Relaxed structures from a DFT study of N at the coincidence interface of Mo(110) with N-terminated TiN(111)

They can include metastable forms and reference structures, such as a clean host or a free molecule. Learned potentials proposed many of the starting structures, and made any amorphous part.

A periodic cell (Mo83N53Ti39), relaxed in r2SCAN with the first 40 atoms held:
175
Lattice="7.2762 2.5725 0 -1.819 12.8626 0 -0.2757 -3.5504 21.373" pbc="T T T"
Ti 0.015 -1.74 17.378
Ti 2.944 -1.738 17.407
Ti 1.447 0.794 17.412
Ti 4.363 0.821 17.388
Ti 2.827 3.326 17.446
Ti 5.783 3.336 17.439
Ti 4.052 11.103 17.44
Ti -0.108 3.313 17.484
Ti 4.223 5.902 17.507
Ti -0.28 8.522 17.497
Ti 1.272 5.947 17.57
Ti 2.655 8.497 17.606
Ti 5.615 8.504 17.551
N -0.018 -0.075 18.58
N 2.939 -0.001 18.638
N 1.364 2.379 18.619
N 4.292 2.438 18.578
N 1.493 -2.5 18.743
N 5.896 0.07 18.739
N 2.763 4.922 18.721
N 5.657 4.893 18.734
N -0.099 4.889 18.769
N 4.308 7.502 18.804
N 2.532 10.395 18.79
N 5.403 10.395 18.83
N 1.118 7.726 18.938
Mo 1.327 3.854 20.045
Mo 0.167 -1.526 20.117
Mo 2.932 -1.48 20.129
Mo 4.039 3.883 20.07
Mo 5.771 6.43 20.092
Mo 2.882 6.502 20.074
Mo -0.609 1.146 20.228
Mo 2.06 1.147 20.243
Mo 4.737 1.131 20.185
Mo -0.511 8.806 20.2
Mo 3.935 11.397 20.162
Mo 0.17 6.25 20.304
Mo 4.79 8.903 20.287
Mo 2.164 9.014 20.381
Mo 1.468 3.435 1.001
Mo 4.184 3.439 1.031
Mo 6.911 3.437 1.04
Mo 3.256 6.048 0.965
Mo 6.001 6.03 0.965
Mo 0.537 6.051 1
Mo 2.377 8.611 1.011
Mo 5.089 8.627 1.007
Mo 2.346 0.884 1.07
Mo -0.367 8.581 1.09
Mo -1.282 11.179 1.108
Mo 1.456 11.158 1.117
Mo 4.19 11.15 1.1
Mo 3.275 13.767 1.137
Mo -0.353 4.738 3.249
Mo 2.361 4.745 3.243
Mo 0.517 2.178 3.263
Mo 3.235 2.176 3.272
Mo 5.976 2.172 3.283
Mo 5.072 4.741 3.259
Mo 1.483 7.3 3.269
Mo 4.205 7.307 3.252
Mo 0.55 9.862 3.302
Mo 3.295 9.859 3.284
Mo 6.023 9.864 3.286
Mo -0.383 12.449 3.291
Mo 2.352 12.443 3.3
Mo 5.089 12.434 3.307
Mo 2.354 0.868 5.475
Mo 6.894 3.446 5.473
Mo 1.441 3.45 5.494
Mo 4.166 3.466 5.47
Mo 0.555 6.018 5.493
Mo 3.277 6.018 5.496
Mo 6 6.022 5.49
Mo -0.354 8.573 5.5
Mo 2.377 8.58 5.498
Mo 5.106 8.586 5.492
Mo -1.289 11.143 5.487
Mo 1.475 11.12 5.465
Mo 4.186 11.143 5.499
Mo 3.247 13.715 5.463
Mo 1.52 -0.506 7.59
Mo 5.884 2.115 7.629
Mo 3.225 2.13 7.699
Mo 0.547 2.173 7.72
Mo -0.296 4.777 7.718
Mo 2.419 4.78 7.721
Mo 5.118 4.798 7.729
Mo 1.516 7.322 7.738
Mo 4.254 7.341 7.727
Mo 2.335 12.405 7.721
Mo 5.062 12.395 7.725
Mo -1.229 7.307 7.754
Mo 0.541 9.853 7.75
Mo 3.296 9.857 7.758
N 0.106 0.07 8.925
Mo 4.476 0.74 10.043
Mo -0.216 8.491 10.03
Mo 2.674 8.452 10.036
Mo 5.57 8.456 10.047
Mo -1.64 11.149 10.017
Mo 1.318 11.075 10.029
Mo 4.175 11.057 10.022
Mo 1.527 0.835 10.106
Mo -0.165 3.35 10.081
Mo 2.862 3.305 10.059
Mo 5.853 3.394 10.116
Mo 1.225 5.89 10.058
Mo 4.15 5.89 10.065
N 2.998 -0.03 11.31
N 1.389 2.548 11.333
N 4.36 2.55 11.305
N 2.718 5.081 11.349
N 5.656 5.107 11.343
N 1.22 7.623 11.34
N 4.137 7.624 11.348
N -0.233 10.228 11.289
N 2.702 10.184 11.32
N 5.6 10.188 11.328
N 4.164 12.809 11.278
N 0.047 -0.031 11.43
N -0.217 5.081 11.359
Ti 2.639 11.926 12.519
Ti 1.529 -0.921 12.566
Ti -0.069 1.692 12.587
Ti 2.9 1.696 12.576
Ti 5.831 1.657 12.555
Ti 1.311 4.245 12.599
Ti 4.247 4.251 12.592
Ti -0.209 6.783 12.615
Ti 2.716 6.795 12.61
Ti 5.646 6.793 12.617
Ti -1.712 9.345 12.564
Ti 1.214 9.352 12.578
Ti 4.141 9.351 12.599
N 0.06 -1.791 13.742
N 1.451 0.797 13.745
N 4.392 0.783 13.734
N -0.126 3.379 13.798
N 2.818 3.377 13.779
N 5.77 3.37 13.751
N 1.266 5.942 13.813
N 4.199 5.948 13.812
N -0.239 8.493 13.792
N 2.682 8.495 13.809
N 5.609 8.504 13.814
N 1.182 11.066 13.758
N 4.104 11.063 13.773
Ti 0 -0.07 14.988
Ti 2.95 -0.081 14.988
Ti 5.874 -0.086 14.998
Ti 1.376 2.493 14.997
Ti 4.331 2.504 14.996
Ti 2.76 5.062 15.037
Ti 5.704 5.065 15.014
Ti -0.29 10.201 15.023
Ti 2.646 10.202 15.043
Ti -0.179 5.06 15.071
Ti 1.233 7.637 15.095
Ti 4.162 7.643 15.097
Ti 5.588 10.208 15.069
N 1.483 -0.923 16.188
N 4.419 -0.924 16.218
N -0.069 1.638 16.214
N 2.877 1.643 16.187
N 5.82 1.647 16.18
N 4.265 4.209 16.244
N -1.744 9.36 16.25
N 1.316 4.213 16.287
N -0.212 6.776 16.341
N 2.718 6.779 16.342
N 5.658 6.777 16.309
N 4.122 9.348 16.335
N 1.201 9.352 16.301

A periodic cell (Mo82N53Ti39), relaxed in r2SCAN with the first 40 atoms held:
174
Lattice="7.2762 2.5725 0 -1.819 12.8626 0 -0.2757 -3.5504 21.373" pbc="T T T"
Ti 0.015 -1.74 17.378
Ti 2.944 -1.738 17.407
Ti 1.447 0.794 17.412
Ti 4.363 0.821 17.388
Ti 2.827 3.326 17.446
Ti 5.783 3.336 17.439
Ti 4.052 11.103 17.44
Ti -0.108 3.313 17.484
Ti 4.223 5.902 17.507
Ti -0.28 8.522 17.497
Ti 1.272 5.947 17.57
Ti 2.655 8.497 17.606
Ti 5.615 8.504 17.551
N -0.018 -0.075 18.58
N 2.939 -0.001 18.638
N 1.364 2.379 18.619
N 4.292 2.438 18.578
N 1.493 -2.5 18.743
N 5.896 0.07 18.739
N 2.763 4.922 18.721
N 5.657 4.893 18.734
N -0.099 4.889 18.769
N 4.308 7.502 18.804
N 2.532 10.395 18.79
N 5.403 10.395 18.83
N 1.118 7.726 18.938
Mo 1.327 3.854 20.045
Mo 0.167 -1.526 20.117
Mo 2.932 -1.48 20.129
Mo 4.039 3.883 20.07
Mo 5.771 6.43 20.092
Mo 2.882 6.502 20.074
Mo -0.609 1.146 20.228
Mo 2.06 1.147 20.243
Mo 4.737 1.131 20.185
Mo -0.511 8.806 20.2
Mo 3.935 11.397 20.162
Mo 0.17 6.25 20.304
Mo 4.79 8.903 20.287
Mo 2.164 9.014 20.381
Mo 1.474 3.443 1.012
Mo 4.189 3.447 1.041
Mo 6.006 6.037 0.975
Mo 0.538 6.058 1.01
Mo 3.259 6.057 0.972
Mo 2.377 8.622 1.022
Mo 5.089 8.64 1.02
Mo 2.349 0.894 1.083
Mo 6.914 3.447 1.051
Mo -0.369 8.596 1.101
Mo -1.281 11.192 1.123
Mo 1.455 11.17 1.127
Mo 4.186 11.163 1.112
Mo 3.275 13.778 1.149
Mo 0.521 2.189 3.286
Mo 3.245 2.192 3.308
Mo 5.985 2.193 3.312
Mo -0.347 4.748 3.272
Mo 2.368 4.758 3.261
Mo 5.085 4.758 3.268
Mo 1.479 7.319 3.276
Mo 4.208 7.323 3.266
Mo 0.552 9.884 3.32
Mo 3.287 9.886 3.307
Mo 6.026 9.88 3.302
Mo -0.378 12.468 3.312
Mo 2.35 12.471 3.328
Mo 5.091 12.459 3.332
Mo 2.347 0.902 5.529
Mo 1.457 3.467 5.532
Mo 4.194 3.487 5.499
Mo 6.928 3.479 5.513
Mo 0.565 6.017 5.53
Mo 6.022 6.039 5.531
Mo 3.301 6.062 5.485
Mo -0.362 8.599 5.523
Mo 2.367 8.597 5.509
Mo 5.101 8.608 5.506
Mo -1.283 11.165 5.51
Mo 1.45 11.166 5.517
Mo 4.178 11.162 5.521
Mo 3.282 13.744 5.515
Mo 1.411 -0.448 7.717
Mo 3.332 2.105 7.705
Mo 6.011 2.183 7.72
Mo 2.471 4.781 7.722
Mo 5.139 4.755 7.721
Mo 1.496 7.343 7.743
Mo -0.358 4.83 7.795
Mo -1.257 7.325 7.765
Mo 4.239 7.334 7.758
Mo 0.517 9.857 7.768
Mo 3.28 9.858 7.768
Mo 2.312 12.413 7.752
Mo 5.037 12.432 7.766
Mo 0.674 2.289 7.91
N 1.059 4.019 9.056
Mo 2.774 3.225 10.025
Mo 1.117 5.9 10.011
Mo 2.642 8.43 10.044
Mo -0.218 8.459 10.043
Mo 1.294 11.042 10.022
Mo 4.174 11.035 10.032
Mo -1.607 11.059 10.028
Mo 1.571 0.687 10.079
Mo 4.556 0.794 10.061
Mo 5.778 3.323 10.095
Mo 4.197 5.839 10.101
Mo 5.511 8.517 10.076
N 3.04 -0.077 11.308
N 0.045 -0.046 11.289
N 4.311 2.517 11.32
N 2.695 5.077 11.285
N 5.693 5.091 11.31
N 4.125 7.617 11.34
N -0.198 10.199 11.323
N 2.703 10.178 11.333
N 4.159 12.781 11.305
N 1.432 2.46 11.392
N -0.245 5.143 11.398
N 1.22 7.606 11.357
N 5.598 10.216 11.368
Ti -0.09 1.726 12.449
Ti 1.512 -0.922 12.544
Ti 5.845 1.669 12.514
Ti 1.291 4.218 12.494
Ti 4.246 4.22 12.544
Ti 5.683 6.746 12.494
Ti 2.634 11.925 12.543
Ti 2.893 1.658 12.563
Ti -0.212 6.778 12.621
Ti 2.735 6.774 12.618
Ti -1.709 9.35 12.583
Ti 1.222 9.332 12.598
Ti 4.146 9.332 12.616
N 0.058 -1.788 13.742
N 1.447 0.786 13.723
N 4.417 0.773 13.742
N 5.777 3.364 13.723
N -0.126 3.362 13.755
N 2.806 3.359 13.761
N 1.27 5.921 13.798
N 4.21 5.923 13.781
N -0.238 8.5 13.817
N 2.685 8.48 13.816
N 5.613 8.485 13.808
N 1.178 11.063 13.762
N 4.109 11.051 13.784
Ti 0.005 -0.069 14.969
Ti 2.957 -0.089 14.996
Ti 5.877 -0.09 15.005
Ti 1.376 2.475 14.982
Ti 4.332 2.492 14.983
Ti 2.748 5.04 15.03
Ti 5.693 5.052 14.989
Ti -0.285 10.202 15.031
Ti -0.179 5.053 15.06
Ti 1.238 7.629 15.104
Ti 4.163 7.624 15.078
Ti 2.654 10.191 15.052
Ti 5.592 10.208 15.084
N 1.48 -0.919 16.187
N 4.423 -0.928 16.22
N -0.075 1.636 16.202
N 2.876 1.641 16.182
N 5.822 1.649 16.178
N 4.264 4.204 16.231
N 1.312 4.201 16.277
N -0.21 6.768 16.338
N 2.723 6.767 16.337
N 5.659 6.766 16.302
N 1.203 9.349 16.304
N 4.126 9.338 16.334
N -1.738 9.36 16.257

A periodic cell (Mo83N53Ti39), relaxed in r2SCAN with the first 40 atoms held:
175
Lattice="7.2762 2.5725 0 -1.819 12.8626 0 -0.2757 -3.5504 21.373" pbc="T T T"
Ti 0.015 -1.74 17.378
Ti 2.944 -1.738 17.407
Ti 1.447 0.794 17.412
Ti 4.363 0.821 17.388
Ti 2.827 3.326 17.446
Ti 5.783 3.336 17.439
Ti 4.052 11.103 17.44
Ti -0.108 3.313 17.484
Ti 4.223 5.902 17.507
Ti -0.28 8.522 17.497
Ti 1.272 5.947 17.57
Ti 2.655 8.497 17.606
Ti 5.615 8.504 17.551
N -0.018 -0.075 18.58
N 2.939 -0.001 18.638
N 1.364 2.379 18.619
N 4.292 2.438 18.578
N 1.493 -2.5 18.743
N 5.896 0.07 18.739
N 2.763 4.922 18.721
N 5.657 4.893 18.734
N -0.099 4.889 18.769
N 4.308 7.502 18.804
N 2.532 10.395 18.79
N 5.403 10.395 18.83
N 1.118 7.726 18.938
Mo 1.327 3.854 20.045
Mo 0.167 -1.526 20.117
Mo 2.932 -1.48 20.129
Mo 4.039 3.883 20.07
Mo 5.771 6.43 20.092
Mo 2.882 6.502 20.074
Mo -0.609 1.146 20.228
Mo 2.06 1.147 20.243
Mo 4.737 1.131 20.185
Mo -0.511 8.806 20.2
Mo 3.935 11.397 20.162
Mo 0.17 6.25 20.304
Mo 4.79 8.903 20.287
Mo 2.164 9.014 20.381
Mo 1.443 3.458 1.004
Mo 4.156 3.465 1.03
Mo 6.875 3.463 1.04
Mo 0.507 6.073 1.004
Mo 3.229 6.072 0.967
Mo 5.976 6.053 0.966
Mo 2.344 8.632 1.017
Mo 5.054 8.654 1.01
Mo 2.314 0.908 1.071
Mo -0.406 8.606 1.1
Mo -1.317 11.203 1.112
Mo 1.417 11.184 1.122
Mo 4.149 11.175 1.108
Mo 3.239 13.794 1.138
Mo 2.307 4.781 3.249
Mo 0.459 2.214 3.271
Mo 3.182 2.212 3.279
Mo 5.918 2.211 3.289
Mo -0.407 4.777 3.252
Mo 5.019 4.781 3.264
Mo 1.424 7.335 3.276
Mo 4.15 7.343 3.254
Mo 0.486 9.901 3.306
Mo 3.225 9.905 3.295
Mo 5.96 9.901 3.287
Mo -0.456 12.494 3.289
Mo 2.283 12.49 3.308
Mo 5.026 12.483 3.318
Mo 2.263 0.919 5.487
Mo 4.985 0.91 5.488
Mo 1.385 3.508 5.478
Mo 4.106 3.505 5.475
Mo 6.825 3.495 5.49
Mo 0.478 6.065 5.505
Mo 3.218 6.069 5.511
Mo 5.931 6.08 5.505
Mo -0.455 8.626 5.506
Mo 2.283 8.617 5.494
Mo 5.025 8.634 5.491
Mo -1.385 11.198 5.49
Mo 1.319 11.216 5.468
Mo 4.081 11.2 5.497
Mo 1.259 -0.424 7.725
Mo 0.474 2.209 7.712
Mo 3.149 2.192 7.687
Mo 5.832 2.167 7.702
Mo -0.323 4.809 7.732
Mo 2.382 4.837 7.734
Mo 5.065 4.805 7.735
Mo 1.398 7.372 7.725
Mo 3.007 10.007 7.672
Mo 2.138 12.475 7.737
Mo 4.902 12.47 7.736
Mo 4.207 7.422 7.786
Mo 0.369 9.879 7.757
Mo 5.887 9.916 7.796
N 4.3 9.18 8.973
Mo 1.671 0.761 10.031
Mo 4.596 0.77 10.011
Mo 2.608 8.37 9.98
Mo -1.597 11.031 10.01
Mo 1.271 11.034 10.017
Mo 4.175 11.115 9.992
Mo -0.077 3.258 10.088
Mo 2.914 3.285 10.074
Mo 5.943 3.314 10.074
Mo 1.334 5.859 10.079
Mo 4.24 5.857 10.075
Mo 5.798 8.291 10.084
Mo -0.19 8.43 10.055
N 0.14 -0.072 11.28
N 3.086 -0.085 11.287
N 1.44 2.509 11.328
N 4.425 2.52 11.295
N 5.73 5.074 11.349
N 4.174 7.615 11.327
N 2.715 10.149 11.295
N 5.614 10.148 11.317
N -0.188 10.176 11.321
N 4.185 12.767 11.305
N -0.079 5.004 11.415
N 2.799 5.051 11.366
N 1.254 7.591 11.365
Ti 1.555 -0.936 12.529
Ti 5.89 1.625 12.518
Ti 2.942 1.655 12.537
Ti 2.672 11.896 12.539
Ti -0.012 1.66 12.559
Ti 1.351 4.224 12.614
Ti 4.311 4.223 12.594
Ti -0.168 6.769 12.635
Ti 2.769 6.765 12.628
Ti 5.682 6.769 12.618
Ti -1.666 9.31 12.582
Ti 1.256 9.335 12.598
Ti 4.173 9.322 12.579
N 0.09 -1.806 13.735
N 1.487 0.769 13.724
N 4.429 0.77 13.725
N 5.816 3.337 13.734
N -0.084 3.347 13.799
N 2.864 3.344 13.767
N 1.304 5.917 13.83
N 4.242 5.923 13.814
N -0.211 8.469 13.805
N 2.714 8.475 13.814
N 5.643 8.481 13.815
N 4.134 11.042 13.772
N 1.204 11.05 13.756
Ti 0.025 -0.086 14.978
Ti 2.968 -0.098 14.98
Ti 5.892 -0.099 14.998
Ti 1.413 2.46 14.994
Ti 4.361 2.485 14.988
Ti 2.796 5.044 15.038
Ti 5.734 5.044 15.005
Ti -0.27 10.186 15.014
Ti 2.672 10.187 15.045
Ti -0.147 5.039 15.078
Ti 1.252 7.62 15.095
Ti 4.189 7.626 15.093
Ti 5.598 10.192 15.067
N 1.495 -0.931 16.184
N 4.429 -0.932 16.214
N -0.053 1.627 16.211
N 2.898 1.63 16.185
N 5.837 1.638 16.178
N 4.284 4.197 16.243
N -1.732 9.352 16.249
N 1.333 4.2 16.283
N -0.203 6.767 16.339
N 2.729 6.77 16.342
N 5.671 6.766 16.308
N 1.213 9.344 16.301
N 4.131 9.338 16.338

A slab (Mo83N53Ti39), relaxed in r2SCAN with the first 40 atoms held:
175
Lattice="7.2762 2.5725 0 -1.819 12.8626 0 0 0 32.88" pbc="T T F"
Ti 1.447 0.794 12.41
Ti 2.827 3.326 12.444
Ti 5.783 3.336 12.438
Ti 1.125 11.125 12.406
Ti 4.052 11.103 12.439
Ti 2.544 13.684 12.387
Ti 5.472 13.695 12.376
Ti -0.108 3.313 12.483
Ti 4.223 5.902 12.506
Ti -0.28 8.522 12.495
Ti 5.615 8.504 12.55
Ti 1.272 5.947 12.568
Ti 2.655 8.497 12.605
N 1.364 2.379 13.618
N 4.292 2.438 13.577
N 1.12 12.862 13.637
N 5.439 15.36 13.578
N 2.763 4.922 13.72
N 5.657 4.893 13.733
N -0.326 10.363 13.742
N 4.077 12.933 13.737
N -0.099 4.889 13.768
N 4.308 7.502 13.803
N 2.532 10.395 13.789
N 5.403 10.395 13.829
N 1.118 7.726 13.937
Mo 1.327 3.854 15.044
Mo 4.039 3.883 15.068
Mo 5.771 6.43 15.09
Mo 2.882 6.502 15.072
Mo 1.113 11.383 15.127
Mo 5.624 13.909 15.115
Mo 2.06 1.147 15.241
Mo 6.667 3.719 15.226
Mo -0.511 8.806 15.199
Mo 3.935 11.397 15.161
Mo 2.918 13.994 15.183
Mo 0.17 6.25 15.302
Mo 4.79 8.903 15.285
Mo 2.164 9.014 15.379
N 1.363 2.516 6.519
N 4.303 2.508 6.506
N 5.698 5.094 6.538
N -0.303 10.194 6.533
N 1.09 12.778 6.503
N 4.032 12.771 6.515
N 5.425 15.36 6.5
N -0.176 5.085 6.577
N 2.76 5.092 6.558
N 1.23 7.635 6.587
N 4.165 7.645 6.587
N 2.636 10.193 6.555
N 5.572 10.198 6.574
Ti -0.105 1.63 7.283
Ti 2.834 1.625 7.273
Ti 1.299 4.21 7.33
Ti 4.235 4.208 7.303
Ti -0.384 11.911 7.28
Ti 2.557 11.912 7.297
Ti 5.498 11.915 7.321
Ti 3.952 14.485 7.273
Ti -0.235 6.781 7.385
Ti 2.702 6.784 7.379
Ti 5.639 6.787 7.359
Ti 1.163 9.346 7.35
Ti 4.104 9.349 7.372
N 1.431 0.797 8.807
N 2.819 3.378 8.849
N 5.766 3.376 8.822
N 1.159 11.055 8.845
N 2.554 13.647 8.806
N 5.497 13.635 8.82
N -0.117 3.372 8.877
N 1.288 5.933 8.917
N 4.218 5.938 8.901
N -0.246 8.486 8.899
N 2.692 8.491 8.92
N 5.625 8.498 8.921
N 4.093 11.053 8.874
Ti 1.372 2.464 9.945
Ti 5.44 15.339 9.95
Ti 4.321 2.474 9.951
Ti 5.705 5.048 9.968
Ti 2.76 5.055 10.001
Ti -0.303 10.2 9.984
Ti 2.643 10.196 10.017
Ti 1.105 12.768 9.954
Ti 4.034 12.773 9.964
Ti -0.168 5.066 10.06
Ti 1.249 7.634 10.095
Ti 4.177 7.643 10.089
Ti 5.591 10.204 10.05
N -0.066 1.634 11.197
N 2.874 1.64 11.173
N 4.272 4.203 11.226
N -0.345 11.934 11.176
N 2.589 11.936 11.207
N 5.526 11.935 11.243
N 3.993 14.505 11.169
N 1.329 4.203 11.272
N -0.211 6.778 11.333
N 2.729 6.773 11.337
N 5.67 6.769 11.3
N 1.194 9.359 11.295
N 4.12 9.353 11.33
Mo 2.984 2.508 17.341
Mo 5.731 2.491 17.34
Mo 0.264 2.514 17.372
Mo 2.101 5.074 17.384
Mo 4.81 5.092 17.386
Mo -0.623 12.758 17.377
Mo 2.094 12.763 17.41
Mo 4.816 12.762 17.423
Mo -0.646 5.051 17.469
Mo 1.178 7.626 17.495
Mo 3.911 7.619 17.48
Mo 0.255 10.21 17.455
Mo 2.999 10.23 17.517
Mo 5.718 10.217 17.489
Mo 2.084 1.21 19.629
Mo 1.203 3.77 19.633
Mo 3.924 3.772 19.618
Mo 6.641 3.774 19.624
Mo -1.579 11.506 19.648
Mo 2.979 14.072 19.644
Mo 0.276 6.339 19.672
Mo 3.009 6.342 19.666
Mo 5.746 6.335 19.65
Mo -0.652 8.925 19.682
Mo 2.083 8.925 19.692
Mo 4.816 8.921 19.697
Mo 1.148 11.503 19.662
Mo 3.884 11.509 19.683
Mo 0.267 2.48 21.873
Mo 2.997 2.492 21.88
Mo 5.717 2.495 21.886
Mo -0.628 5.06 21.881
Mo 2.102 5.051 21.869
Mo 4.823 5.057 21.868
Mo 1.186 7.643 21.892
Mo 3.92 7.629 21.879
Mo 0.263 10.228 21.886
Mo 2.989 10.22 21.898
Mo 5.725 10.218 21.889
Mo -0.648 12.789 21.879
Mo 2.085 12.807 21.902
Mo 4.811 12.794 21.886
Mo 2.07 1.212 24.103
Mo 1.182 3.778 24.104
Mo 3.927 3.756 24.129
Mo 6.633 3.777 24.109
Mo 3.008 6.349 24.106
Mo 5.731 6.346 24.119
Mo 0.28 6.352 24.112
Mo -0.623 8.937 24.12
Mo 2.107 8.908 24.112
Mo 4.822 8.924 24.136
Mo -1.581 11.518 24.117
Mo 1.162 11.497 24.147
Mo 3.908 11.497 24.132
Mo 3.002 14.08 24.168
Mo 0.317 2.524 26.193
Mo 2.905 2.524 26.231
Mo 2.13 5.096 26.236
Mo 4.812 5.111 26.206
Mo 1.246 7.652 26.245
Mo 0.246 10.214 26.228
Mo 5.816 10.171 26.221
Mo -0.708 12.728 26.234
Mo -0.595 5.068 26.255
Mo 3.962 7.626 26.259
Mo 3.028 10.266 26.339
Mo 4.804 12.634 26.307
Mo 1.881 12.864 26.271
N 3.304 11.948 27.352

A slab (Mo83N53Ti39), relaxed in r2SCAN with the first 40 atoms held:
175
Lattice="7.2762 2.5725 0 -1.819 12.8626 0 0 0 32.88" pbc="T T F"
Ti 1.447 0.794 12.41
Ti 2.827 3.326 12.444
Ti 5.783 3.336 12.438
Ti 1.125 11.125 12.406
Ti 4.052 11.103 12.439
Ti 2.544 13.684 12.387
Ti 5.472 13.695 12.376
Ti -0.108 3.313 12.483
Ti 4.223 5.902 12.506
Ti -0.28 8.522 12.495
Ti 5.615 8.504 12.55
Ti 1.272 5.947 12.568
Ti 2.655 8.497 12.605
N 1.364 2.379 13.618
N 4.292 2.438 13.577
N 1.12 12.862 13.637
N 5.439 15.36 13.578
N 2.763 4.922 13.72
N 5.657 4.893 13.733
N -0.326 10.363 13.742
N 4.077 12.933 13.737
N -0.099 4.889 13.768
N 4.308 7.502 13.803
N 2.532 10.395 13.789
N 5.403 10.395 13.829
N 1.118 7.726 13.937
Mo 1.327 3.854 15.044
Mo 4.039 3.883 15.068
Mo 5.771 6.43 15.09
Mo 2.882 6.502 15.072
Mo 1.113 11.383 15.127
Mo 5.624 13.909 15.115
Mo 2.06 1.147 15.241
Mo 6.667 3.719 15.226
Mo -0.511 8.806 15.199
Mo 3.935 11.397 15.161
Mo 2.918 13.994 15.183
Mo 0.17 6.25 15.302
Mo 4.79 8.903 15.285
Mo 2.164 9.014 15.379
N 1.362 2.516 6.519
N 4.303 2.508 6.507
N 5.698 5.094 6.538
N -0.303 10.194 6.533
N 1.09 12.778 6.503
N 4.032 12.771 6.515
N 5.425 15.36 6.5
N -0.176 5.085 6.578
N 2.76 5.092 6.558
N 1.23 7.635 6.588
N 4.164 7.645 6.587
N 2.635 10.193 6.556
N 5.572 10.198 6.575
Ti -0.105 1.63 7.283
Ti 2.834 1.625 7.273
Ti 1.299 4.21 7.331
Ti 4.235 4.208 7.304
Ti -0.384 11.911 7.28
Ti 2.557 11.912 7.297
Ti 5.498 11.915 7.321
Ti 3.952 14.485 7.273
Ti -0.235 6.782 7.385
Ti 2.702 6.784 7.379
Ti 5.639 6.787 7.36
Ti 1.163 9.346 7.35
Ti 4.104 9.35 7.372
N 1.431 0.797 8.808
N 2.82 3.378 8.849
N 5.766 3.375 8.823
N 1.159 11.055 8.845
N 2.554 13.647 8.806
N 5.497 13.635 8.82
N -0.118 3.372 8.877
N 1.287 5.933 8.917
N 4.218 5.938 8.902
N -0.246 8.485 8.899
N 2.691 8.492 8.921
N 5.625 8.498 8.921
N 4.093 11.053 8.874
Ti 1.373 2.464 9.946
Ti 5.439 15.339 9.95
Ti 4.321 2.475 9.951
Ti 5.705 5.049 9.968
Ti 2.761 5.055 10.002
Ti -0.304 10.201 9.984
Ti 2.642 10.196 10.018
Ti 1.106 12.769 9.954
Ti 4.034 12.773 9.964
Ti -0.167 5.067 10.06
Ti 1.248 7.635 10.095
Ti 4.177 7.643 10.089
Ti 5.59 10.205 10.05
N -0.066 1.634 11.197
N 2.874 1.64 11.174
N 4.272 4.204 11.227
N -0.345 11.934 11.176
N 2.589 11.936 11.207
N 5.526 11.936 11.243
N 3.994 14.505 11.169
N 1.329 4.203 11.273
N -0.211 6.778 11.333
N 2.729 6.773 11.338
N 5.67 6.769 11.3
N 1.194 9.359 11.295
N 4.12 9.353 11.33
Mo 2.981 2.51 17.34
Mo 5.729 2.49 17.342
Mo 0.259 2.512 17.376
Mo 2.101 5.074 17.386
Mo 4.808 5.093 17.379
Mo -0.624 12.754 17.375
Mo 2.093 12.762 17.408
Mo 4.813 12.761 17.419
Mo -0.645 5.049 17.47
Mo 1.18 7.624 17.495
Mo 3.91 7.619 17.481
Mo 0.252 10.208 17.453
Mo 2.998 10.228 17.517
Mo 5.719 10.216 17.492
Mo 2.081 1.205 19.619
Mo 1.198 3.765 19.645
Mo 3.922 3.771 19.625
Mo 6.641 3.777 19.615
Mo 2.972 14.067 19.64
Mo 0.276 6.335 19.68
Mo 3.008 6.337 19.667
Mo 5.737 6.336 19.654
Mo -0.662 8.918 19.676
Mo 2.071 8.922 19.695
Mo 4.816 8.914 19.698
Mo -1.579 11.498 19.652
Mo 1.143 11.497 19.662
Mo 3.882 11.504 19.674
Mo 0.278 2.49 21.865
Mo 3.003 2.49 21.878
Mo 5.711 2.487 21.882
Mo -0.629 5.055 21.886
Mo 2.105 5.053 21.88
Mo 4.825 5.055 21.871
Mo 1.173 7.633 21.895
Mo 3.911 7.628 21.888
Mo 0.252 10.23 21.907
Mo 2.986 10.204 21.886
Mo 5.72 10.214 21.889
Mo -0.662 12.787 21.867
Mo 2.067 12.787 21.881
Mo 4.795 12.79 21.886
Mo 2.09 1.18 24.102
Mo 1.2 3.78 24.129
Mo 3.922 3.769 24.137
Mo 6.65 3.803 24.091
Mo 0.274 6.343 24.13
Mo 3.002 6.351 24.128
Mo 5.728 6.355 24.133
Mo -0.658 8.929 24.15
Mo 2.082 8.916 24.128
Mo 4.821 8.923 24.126
Mo -1.582 11.506 24.137
Mo 1.151 11.475 24.123
Mo 3.861 11.487 24.109
Mo 2.973 14.045 24.153
Mo 3.13 2.377 26.176
Mo 2.113 5.08 26.248
Mo 2.987 10.144 26.225
Mo 0.215 10.152 26.188
Mo 5.707 10.204 26.238
Mo -0.643 12.785 26.209
Mo 4.604 12.815 26.169
Mo 0.351 2.576 26.251
Mo 5.931 2.74 26.284
Mo -0.628 5.05 26.265
Mo 4.83 5.117 26.256
Mo 1.157 7.599 26.263
Mo 3.881 7.688 26.252
N 2.92 13.971 26.396
